Relaxed surfaces of Pt4Ge3Te4Sn (R3)

Miller indices refer to the conventional cell with roughly a = 9.0 Å, c = 10.8 Å. A slab's termination, or an adsorbate's site, needn't be the most stable one. Unless it was free, the lattice is the bulk crystal's, which may come from another functional.

A (10-11) slab (6 Ge, 8 Pt, 2 Sn and 8 Te atoms), relaxed in r2SCAN+rVV10 with the first 12 atoms held:
24
Lattice="6.338 0 0 -0.0727 6.3376 0 0 0 25.4048" pbc="T T F"
Sn 2.23 2.255 10.305
Te 0.587 5.427 10.333
Pt 3.088 6.235 11.024
Pt 6.199 2.964 11.218
Ge 5.431 0.637 11.882
Te 3.815 3.859 11.928
Te 2.24 0.613 13.477
Ge 0.575 3.795 13.506
Pt 6.02 6.089 14.184
Pt 2.893 3.122 14.293
Te 5.347 2.228 15.037
Ge 3.716 5.401 15.043
Te 2.16 1.032 7.11
Ge 0.732 4.368 7.553
Pt 6.096 0.147 7.994
Pt 2.904 3.433 8.052
Te 5.351 2.544 8.592
Ge 3.73 5.728 8.615
Sn 2.215 2.388 16.791
Te 0.555 5.522 16.775
Pt 3.051 6.271 17.262
Pt 6.097 3.145 17.431
Ge 5.213 0.961 17.811
Te 3.818 4.037 18.496

A (10-11) slab (6 Ge, 8 Pt, 2 Sn and 8 Te atoms), relaxed in r2SCAN+rVV10 with the first 12 atoms held:
24
Lattice="6.338 0 0 -0.0727 6.3376 0 0 0 25.3545" pbc="T T F"
Te 2.312 0.686 10.312
Ge 0.648 3.869 10.341
Pt 6.093 6.163 11.019
Pt 2.965 3.195 11.127
Te 5.42 2.302 11.871
Ge 3.788 5.475 11.877
Sn 2.23 2.255 13.477
Te 0.587 5.427 13.505
Pt 3.088 6.235 14.196
Pt 6.199 2.964 14.39
Ge 5.431 0.637 15.054
Te 3.815 3.859 15.1
Sn 2.202 1.906 7.131
Te 0.764 5.182 7.162
Pt 3.195 6.077 8.065
Pt 0.004 2.836 8.197
Te 3.896 3.677 8.631
Ge 5.559 0.503 8.665
Te 2.199 0.403 16.766
Ge 0.546 3.57 16.766
Pt 6 5.909 17.205
Pt 2.857 2.814 17.39
Ge 3.869 4.946 17.829
Te 5.27 1.922 18.245

A (2-1-13) slab (12 Ge, 16 Pt, 4 Sn and 16 Te atoms), relaxed in r2SCAN+rVV10 with the first 20 atoms held:
48
Lattice="6.338 0 0 -0.0727 14.2368 0 0 0 24.8728" pbc="T T F"
Pt 2.965 0.038 10.405
Pt 6.199 6.94 10.402
Te 0.587 9.54 10.706
Te 5.347 13.143 10.673
Te 2.24 3.829 11.378
Te 3.815 7.426 11.436
Pt 6.093 2.743 11.628
Pt 3.088 9.955 11.685
Ge 3.788 1.745 12.091
Sn 2.157 12.387 12.09
Ge 0.575 6.666 12.821
Ge 5.358 10.236 12.782
Pt 2.893 5.713 13.226
Pt 6.126 12.615 13.223
Te 0.587 0.978 13.527
Te 5.347 4.582 13.494
Te 2.167 9.504 14.199
Te 3.742 13.101 14.257
Pt 6.02 8.419 14.449
Pt 3.088 1.393 14.506
Ge 6.028 13.205 7.231
Te 0.854 3.782 7.711
Pt 0.005 1.269 7.843
Te 5.33 7.376 7.762
Ge 0.738 9.39 7.808
Pt 3.007 8.586 7.887
Te 3.767 1.598 8.238
Te 2.257 12.536 8.394
Pt 6.09 11.369 8.858
Pt 3.224 4.078 8.975
Sn 2.202 6.482 9.287
Ge 3.786 10.411 9.291
Ge 5.518 4.469 9.841
Ge 0.664 1.005 10.138
Ge 3.725 7.42 14.781
Sn 2.265 3.917 15.127
Ge 5.316 1.866 15.522
Ge 0.551 12.23 15.632
Pt 6.095 4.168 15.952
Pt 2.847 11.261 16.049
Te 5.345 10.123 16.471
Te 0.357 6.761 16.579
Pt 6.063 14.169 16.885
Pt 2.929 6.896 16.984
Te 2.155 1.038 17.12
Ge 3.828 13.261 17.086
Te 3.942 4.512 17.475
Sn 2.632 9.332 17.876

A (01-12) slab (9 Ge, 12 Pt, 3 Sn and 12 Te atoms), relaxed in r2SCAN+rVV10 with the first 14 atoms held:
36
Lattice="6.338 0 0 0 9.0145 0 0 0 27.6142" pbc="T T F"
Te 3.815 4.507 11.595
Te 0.587 6.743 11.564
Pt 3.088 6.832 12.623
Te 5.347 1.162 12.66
Ge 0.575 3.352 12.673
Pt 2.893 2.32 12.759
Sn 2.157 0 13.769
Ge 5.358 6.755 13.753
Pt 6.02 4.507 14.768
Ge 3.716 3.414 14.895
Te 2.167 5.616 14.87
Pt 6.126 8.877 14.916
Te 0.514 2.236 16.019
Te 3.742 0 16.051
Te 2.573 0.008 6.822
Te 5.495 5.725 7.948
Pt 3.263 2.035 8.354
Pt 3.096 6.808 8.43
Ge 0.828 7.754 8.49
Sn 2.321 4.383 9.188
Ge 5.415 2.266 9.337
Pt 6.093 0.032 10.347
Pt 6.24 4.365 10.382
Te 2.19 1.125 10.496
Ge 3.805 7.929 10.482
Te 5.25 5.659 17.027
Ge 0.553 7.827 17.074
Pt 3.034 2.334 17.167
Pt 2.839 6.779 17.196
Ge 5.337 2.293 18.216
Sn 2.12 4.507 18.457
Pt 6.102 0.066 19.036
Ge 3.877 8.067 19.055
Pt 5.949 4.485 19.17
Te 2.194 1.073 19.565
Te 5.719 6.748 20.569

A (21-31) slab (12 Ge, 16 Pt, 4 Sn and 16 Te atoms), relaxed in r2SCAN+rVV10 with the first 20 atoms held:
48
Lattice="6.338 0 0 -0.218 14.1053 0 0 0 25.0178" pbc="T T F"
Pt 2.893 8.486 10.341
Pt 6.271 1.302 10.512
Te 3.888 2.42 10.744
Te 2.24 5.878 10.74
Te 5.347 8.022 11.407
Te 0.514 11.548 11.463
Pt 3.016 12.58 11.718
Pt 6.093 5.427 11.758
Ge 0.648 3.072 12.183
Ge 5.286 13.627 12.151
Ge 3.788 5.197 12.835
Sn 2.157 8.702 12.863
Pt 2.965 2.824 13.189
Pt 6.126 9.745 13.36
Te 2.312 0.216 13.587
Te 3.742 10.863 13.592
Te 5.42 2.36 14.255
Te 0.587 5.886 14.31
Pt 3.088 6.918 14.565
Pt 5.947 13.87 14.606
Ge 3.215 2.3 7.256
Sn 2.075 6.207 7.645
Te 3.823 8.418 7.679
Te 1.986 11.586 7.748
Pt 2.906 14.073 7.652
Pt 6.036 7.106 8.045
Te 5.412 13.722 8.316
Te 0.595 2.984 8.47
Pt 3.125 4.113 8.871
Pt 5.986 11.179 9.041
Ge 5.412 5.122 9.325
Ge 0.618 8.926 9.446
Ge 3.638 10.927 9.891
Sn 2.296 0.223 10.066
Ge 5.337 7.971 14.849
Ge 0.425 11.444 15.154
Ge 3.706 13.428 15.571
Sn 2.25 3.142 15.764
Pt 2.772 11.178 15.987
Pt 6.155 4.134 16.168
Te 3.75 5.395 16.728
Te 2.255 8.636 16.676
Pt 3.146 1.089 17.101
Pt 6.026 8.282 17.123
Te 0.742 0.068 17.241
Ge 5.334 2.068 17.201
Te 5.112 10.778 17.269
Ge 0.005 5.99 17.777
